Relaxed surfaces of ScPdIn2 (I4/mmm)

Miller indices refer to the conventional cell with roughly a = 4.6 Å, c = 15.6 Å. A slab's termination, or an adsorbate's site, needn't be the most stable one. Unless it was free, the lattice is the bulk crystal's, which may come from another functional.

A (001) slab (16 In, 8 Pd and 8 Sc atoms), relaxed in r2SCAN:
32
Lattice="4.5174 0 0 0 9.0348 0 0 0 30.7396" pbc="T T F"
In 0 6.78 7.608
In 2.259 8.971 7.681
Sc 0 0.084 9.738
In 2.259 2.257 9.665
Sc 0 4.507 9.653
In 2.259 6.773 9.779
Pd 0 2.304 11.329
Pd 2.259 4.484 11.282
Pd 2.259 0.031 11.381
Pd 0 6.753 11.367
In 0 4.514 12.996
In 0 9.034 12.986
Sc 2.259 2.265 13.195
Sc 2.259 6.749 13.172
In 0 2.264 15.37
In 2.259 4.521 15.37
In 0 6.769 15.37
In 2.259 9.025 15.37
Sc 2.259 2.265 17.545
Sc 2.259 6.749 17.567
In 0 4.514 17.744
In 0 9.034 17.753
Pd 2.259 0.031 19.359
Pd 0 2.304 19.411
Pd 0 6.753 19.373
Pd 2.259 4.484 19.458
Sc 0 0.084 21.002
In 2.259 6.773 20.961
In 2.259 2.257 21.075
Sc 0 4.507 21.086
In 0 6.78 23.132
In 2.259 8.971 23.059
